Relaxed surfaces of La2InAlO6 (Cmc21)

Miller indices refer to the conventional cell with roughly a = 9.1 Å, b = 11.5 Å, c = 5.5 Å. A slab's termination, or an adsorbate's site, needn't be the most stable one. Unless it was free, the lattice is the bulk crystal's, which may come from another functional.

A (221) slab (8 Al, 8 In, 16 La and 48 O atoms), relaxed in r2SCAN+rVV10 with the first 30 atoms held:
80
Lattice="7.3048 0 0 1.4068 13.0732 0 0 0 28.371" pbc="T T F"
O 6.815 1.683 12.321
O 3.734 11.256 12.295
O 3.22 4.446 12.497
O 4.085 1.102 12.612
Al 1.779 5.504 12.594
La 1.59 12.239 12.768
O 4.977 7.562 12.943
La 2.082 2.308 12.96
O 0.49 4.41 13.145
In 3.584 9.167 13.219
Al 5.526 1.613 13.543
La 5.223 5.246 13.464
O 1.868 6.995 13.484
La 7.122 8.388 13.656
In 5.127 12.149 13.656
O 1.567 10.119 13.815
O 5.496 10.082 14.085
O 1.809 0.234 14.15
O 5.738 0.001 14.292
O 5.437 3.024 14.556
O 2.328 2.754 15.292
O 6.815 6.254 15.318
O 3.22 9.018 15.494
O 4.085 5.674 15.609
Al 1.779 10.075 15.592
La 7.488 3.737 15.766
O 4.977 12.133 15.941
La 2.082 6.879 15.958
O 7.795 8.982 16.143
In 2.177 0.665 16.217
O 7.259 1.781 9.163
O 3.008 0.246 9.332
O 3.76 6.53 9.412
O 1.298 10.058 9.576
O 5.523 9.562 9.684
Al 1.505 1.137 9.776
La 1.772 7.756 9.84
La 3.586 11.069 9.978
O 4.89 3.061 10.11
La 5.219 0.774 10.198
In 3.64 4.646 10.357
Al 7.046 10.098 10.448
La 7.118 3.723 10.5
O 1.996 2.651 10.634
In 5.13 7.652 10.689
O 2.192 12.855 10.674
O 1.531 5.603 10.836
O 5.638 5.591 11.18
O 3.266 8.727 11.192
O 7.23 8.485 11.341
O 6.817 11.586 11.388
In 3.883 3.576 16.332
La 5.32 9.833 16.373
Al 5.511 6.178 16.522
O 1.843 11.514 16.609
La 7.132 12.97 16.609
O 7.413 1.645 16.737
O 4.059 1.637 17.177
O 2.015 4.818 17.152
O 5.646 4.558 17.317
O 5.315 7.534 17.603
O 4.084 10.15 18.344
O 1.74 0.61 18.457
Al 0.281 1.634 18.532
O 6.826 10.772 18.518
O 6.269 0.574 19.024
La 7.344 8.257 19.024
La 2.199 11.441 18.95
O 0.345 3.2 19.293
In 1.988 4.691 19.257
In 3.865 8.139 19.308
La 3.867 1.075 19.48
Al 5.363 10.663 19.518
La 5.639 4.689 19.612
O 7.624 6.023 19.567
O 3.654 6.123 19.577
O 2.025 9.075 19.587
O 3.607 3.374 19.808
O 4.608 12.046 20.214
O 5.524 9.037 20.279

A (110) slab (4 Al, 4 In, 8 La and 24 O atoms), relaxed in r2SCAN+rVV10 with the first 14 atoms held:
40
Lattice="5.4664 0 0 0 7.3048 0 0 0 29.1699" pbc="T T F"
O 2.068 2.328 12.285
La 3.15 0.183 12.428
O 1.891 5.437 13.048
Al 0.155 5.526 13.121
O 4.684 4.085 13.62
La 0.417 2.082 13.99
O 5.01 6.815 14.182
O 2.276 0.49 14.988
La 3.15 5.223 15.18
O 1.951 3.22 15.55
Al 2.889 1.779 16.048
O 4.624 1.868 16.122
La 0.417 7.122 16.742
O 4.801 4.977 16.885
La 3.103 3.72 8.077
O 2.598 6.021 8.154
O 2.117 1.694 8.319
Al 2.997 0.277 8.899
O 5.167 3.643 8.917
O 4.713 0.476 9.187
La 0.511 5.786 9.551
In 0.668 2.023 10.027
O 2.18 3.97 10.132
O 1.989 0.154 10.426
O 4.704 5.666 11.591
O 4.798 2.008 11.719
In 3.449 3.76 11.776
In 0.716 3.545 17.394
O 2.065 5.297 17.45
O 1.971 1.639 17.579
O 4.722 7.151 18.744
O 4.913 3.335 19.038
In 3.402 5.282 19.143
La 3.244 1.519 19.619
O 1.979 6.829 19.983
O 2.433 3.662 20.253
Al 0.263 7.028 20.271
O 4.85 5.611 20.851
O 5.331 1.283 21.016
La 0.37 3.585 21.093

A (221) slab (12 Al, 12 In, 24 La and 72 O atoms), relaxed in r2SCAN+rVV10 with the first 42 atoms held:
120
Lattice="7.3048 0 0 1.4068 13.0732 0 0 0 34.3655" pbc="T T F"
O 5.496 10.082 14.085
O 1.809 0.234 14.15
O 5.738 0.001 14.292
O 5.437 3.024 14.556
O 2.328 2.754 15.292
O 6.815 6.254 15.318
O 3.22 9.018 15.494
O 4.085 5.674 15.609
Al 1.779 10.075 15.592
La 7.488 3.737 15.766
O 4.977 12.133 15.941
La 2.082 6.879 15.958
O 7.795 8.982 16.143
In 2.177 0.665 16.217
Al 5.526 6.185 16.541
La 5.223 9.818 16.461
O 1.868 11.567 16.482
In 3.721 3.647 16.653
La 7.122 12.96 16.653
O 7.465 1.617 16.812
O 4.089 1.58 17.082
O 1.809 4.806 17.147
O 5.738 4.572 17.289
O 5.437 7.596 17.554
O 2.328 7.325 18.289
O 6.815 10.826 18.316
O 1.813 0.516 18.492
Al 0.372 1.573 18.589
O 4.085 10.245 18.607
La 7.488 8.308 18.763
O 3.57 3.632 18.938
La 2.082 11.451 18.955
O 6.388 0.48 19.14
In 2.177 5.236 19.214
La 3.816 1.316 19.458
O 0.461 3.065 19.479
Al 5.526 10.756 19.538
La 5.715 4.458 19.65
In 3.721 8.218 19.651
O 7.465 6.189 19.809
O 4.089 6.151 20.08
O 1.809 9.377 20.145
O 2.965 0.275 9.099
O 7.238 1.57 9.285
O 3.723 6.498 9.438
O 5.5 9.667 9.612
O 1.383 10.169 9.628
Al 1.605 1.227 9.755
La 1.788 7.761 9.841
O 4.907 3.128 10.046
La 3.67 11.104 10.05
La 5.076 0.857 10.1
Al 7.053 10.155 10.347
O 2.073 2.851 10.411
In 3.531 4.62 10.378
La 7.079 3.741 10.538
In 5.128 7.646 10.694
O 1.44 5.657 10.885
O 5.702 5.629 11.13
O 1.444 0.187 11.177
O 7.173 8.532 11.218
O 3.307 8.705 11.161
O 6.844 11.684 11.227
O 6.8 1.804 12.306
O 3.731 11.09 12.372
O 4.105 1.066 12.547
O 3.202 4.522 12.558
Al 1.713 5.507 12.635
La 1.512 12.237 12.697
La 2.037 2.227 12.837
O 4.968 7.558 13.035
O 0.492 4.381 13.249
In 3.571 9.137 13.235
La 5.278 5.229 13.405
Al 5.513 1.625 13.484
O 1.841 7.001 13.557
La 7.116 8.411 13.56
In 5.083 12.176 13.583
O 1.542 10.11 13.837
O 5.719 9.167 20.351
O 5.365 12.139 20.663
O 2.254 11.881 21.278
O 2.704 1.82 21.522
O 5.481 2.267 21.491
O 1.819 5.041 21.543
Al 7.695 6.121 21.612
La 0.67 2.927 21.822
La 7.525 12.886 21.793
O 3.544 8.196 22.01
O 6.437 4.981 22.187
In 2.112 9.784 22.214
In 3.849 12.695 22.335
La 3.918 5.885 22.39
Al 4.076 2.224 22.562
O 7.743 7.583 22.59
La 5.681 9.029 22.684
O 7.411 10.763 22.744
O 0.692 0.845 23.132
O 3.95 10.753 23.184
O 4.153 0.599 23.334
O 3.889 3.6 23.615
O 2.686 6.203 24.335
O 5.416 6.861 24.474
O 1.671 9.724 24.519
Al 7.547 10.78 24.547
La 5.977 4.299 24.975
La 0.834 7.481 24.965
O 6.176 9.793 25.032
In 0.598 0.768 25.247
In 2.472 4.187 25.317
O 7.654 12.361 25.26
O 6.214 2.08 25.529
Al 3.976 6.718 25.504
La 3.797 10.225 25.504
La 4.224 0.737 25.634
O 2.255 2.178 25.62
O 0.637 5.138 25.612
O 3.6 12.511 25.844
O 4.16 5.092 26.245
O 3.185 8.077 26.208

A (110) slab (6 Al, 6 In, 12 La and 36 O atoms), relaxed in r2SCAN+rVV10 with the first 26 atoms held:
60
Lattice="5.4664 0 0 0 7.3048 0 0 0 36.338" pbc="T T F"
O 4.684 4.085 13.62
La 0.417 2.082 13.99
O 5.01 6.815 14.182
O 2.276 0.49 14.988
La 3.15 5.223 15.18
O 1.951 3.22 15.55
Al 2.889 1.779 16.048
O 4.624 1.868 16.122
La 0.417 7.122 16.742
O 4.801 4.977 16.885
O 2.068 5.496 17.312
In 0.828 3.584 17.534
O 1.951 1.567 17.558
In 3.561 5.127 18.804
O 4.684 7.145 18.779
O 4.801 3.216 19.026
O 2.068 3.734 19.453
La 3.15 1.59 19.596
O 1.891 6.844 20.216
Al 0.155 6.933 20.29
O 4.684 5.492 20.788
La 0.417 3.489 21.158
O 5.01 0.917 21.35
O 2.276 1.897 22.156
La 3.15 6.63 22.348
O 1.951 4.626 22.718
La 3.033 3.694 8.046
O 2.074 1.649 8.13
O 2.512 5.971 8.207
O 5.178 3.677 8.697
Al 2.921 0.272 8.829
O 4.64 0.428 9.127
La 0.483 5.745 9.59
In 0.555 2.012 9.819
O 2.115 3.77 10.164
O 1.92 0.279 10.365
O 4.847 2.104 11.591
O 4.693 5.648 11.57
In 3.369 3.796 11.856
La 3.221 0.285 12.323
O 2.303 2.287 12.777
O 1.91 5.433 12.922
Al 0.159 5.514 13.105
Al 2.892 3.197 23.233
O 4.643 3.279 23.416
O 5.037 6.424 23.561
La 0.488 1.122 24.015
In 0.636 4.916 24.482
O 2.114 6.608 24.747
O 1.959 3.063 24.768
O 4.653 1.127 25.973
O 4.849 4.941 26.174
In 3.289 6.7 26.519
La 3.216 2.967 26.748
O 1.907 0.979 27.211
Al 0.187 1.135 27.509
O 2.445 5.034 27.641
O 5.245 2.741 28.131
O 4.807 7.062 28.208
La 0.3 5.018 28.292

A (010) slab (12 Al, 12 In, 24 La and 72 O atoms), relaxed in r2SCAN+rVV10 with the first 56 atoms held:
120
Lattice="9.2827 0 0 0 10.9328 0 0 0 31.8905" pbc="T T F"
In 0 4.638 12.126
In 0 10.105 12.126
O 4.641 0.457 12.49
O 4.641 5.923 12.49
O 1.386 0.665 12.789
O 7.896 0.665 12.789
O 1.386 6.132 12.789
O 7.896 6.132 12.789
O 1.386 3.398 13.461
O 7.896 3.398 13.461
O 1.386 8.865 13.461
O 7.896 8.865 13.461
O 4.641 3.19 13.759
O 4.641 8.656 13.759
In 0 1.905 14.124
In 0 7.372 14.124
La 2.859 5.05 14.354
La 6.424 5.05 14.354
La 2.859 10.516 14.354
La 6.424 10.516 14.354
Al 4.641 2.578 15.428
Al 4.641 8.044 15.428
O 4.641 0.842 15.544
O 4.641 6.309 15.544
O 1.301 0.782 15.666
O 7.982 0.782 15.666
O 1.301 6.249 15.666
O 7.982 6.249 15.666
O 3.341 3.516 16.224
O 5.942 3.516 16.224
O 3.341 8.982 16.224
O 5.942 8.982 16.224
O 0 3.576 16.347
O 0 9.042 16.347
Al 0 5.311 16.462
Al 0 10.778 16.462
La 1.782 2.317 17.536
La 7.501 2.317 17.536
La 1.782 7.783 17.536
La 7.501 7.783 17.536
In 4.641 4.638 17.766
In 4.641 10.105 17.766
O 0 0.457 18.131
O 0 5.923 18.131
O 3.255 0.665 18.43
O 6.028 0.665 18.43
O 3.255 6.132 18.43
O 6.028 6.132 18.43
O 3.255 3.398 19.102
O 6.028 3.398 19.102
O 3.255 8.865 19.102
O 6.028 8.865 19.102
O 0 3.19 19.4
O 0 8.656 19.4
In 4.641 1.905 19.765
In 4.641 7.372 19.765
O 5.93 3.993 7.969
O 3.353 9.459 7.969
O 2.83 2.638 8.153
O 9.211 3.94 8.171
O 6.453 8.105 8.154
O 0.072 9.406 8.171
La 1.855 0.102 8.465
La 7.428 5.568 8.465
La 1.94 4.807 8.654
La 7.343 10.273 8.654
In 4.757 2.599 8.795
In 4.525 8.065 8.794
O 8.977 1.158 9.311
O 0.306 6.624 9.311
Al 9.055 2.878 9.573
Al 0.229 8.345 9.573
O 5.728 0.901 9.835
O 3.556 6.367 9.835
O 3.059 0.666 10.288
O 6.225 6.131 10.289
O 1.188 3.597 10.553
O 7.862 3.674 10.614
O 1.421 9.141 10.614
O 8.096 9.063 10.553
O 4.522 3.647 10.683
O 4.761 9.114 10.683
Al 4.752 5.386 10.799
Al 4.531 10.852 10.799
La 2.782 2.327 11.88
La 6.465 2.33 11.884
La 2.818 7.796 11.884
La 6.501 7.794 11.88
La 1.859 5.061 20.01
La 7.459 5.063 20.006
La 1.823 10.529 20.006
La 7.423 10.527 20.011
Al 0.111 2.653 21.092
Al 9.171 8.12 21.092
O 9.164 0.915 21.208
O 0.119 6.381 21.208
O 3.22 0.941 21.277
O 5.829 0.864 21.338
O 3.453 6.33 21.338
O 6.062 6.406 21.276
O 1.583 3.401 21.603
O 7.698 8.865 21.602
O 8.197 3.635 22.056
O 1.085 9.101 22.056
Al 4.413 0.146 22.317
Al 4.869 5.612 22.317
O 4.948 3.892 22.582
O 4.334 9.358 22.581
In 9.166 5.333 23.096
In 0.117 10.8 23.097
La 6.582 2.074 23.237
La 2.7 7.541 23.236
La 2.787 2.837 23.427
La 6.496 8.303 23.426
O 4.57 1.208 23.72
O 1.811 5.373 23.741
O 4.712 6.675 23.72
O 7.472 10.839 23.739
O 1.289 1.261 23.922
O 7.994 6.727 23.921
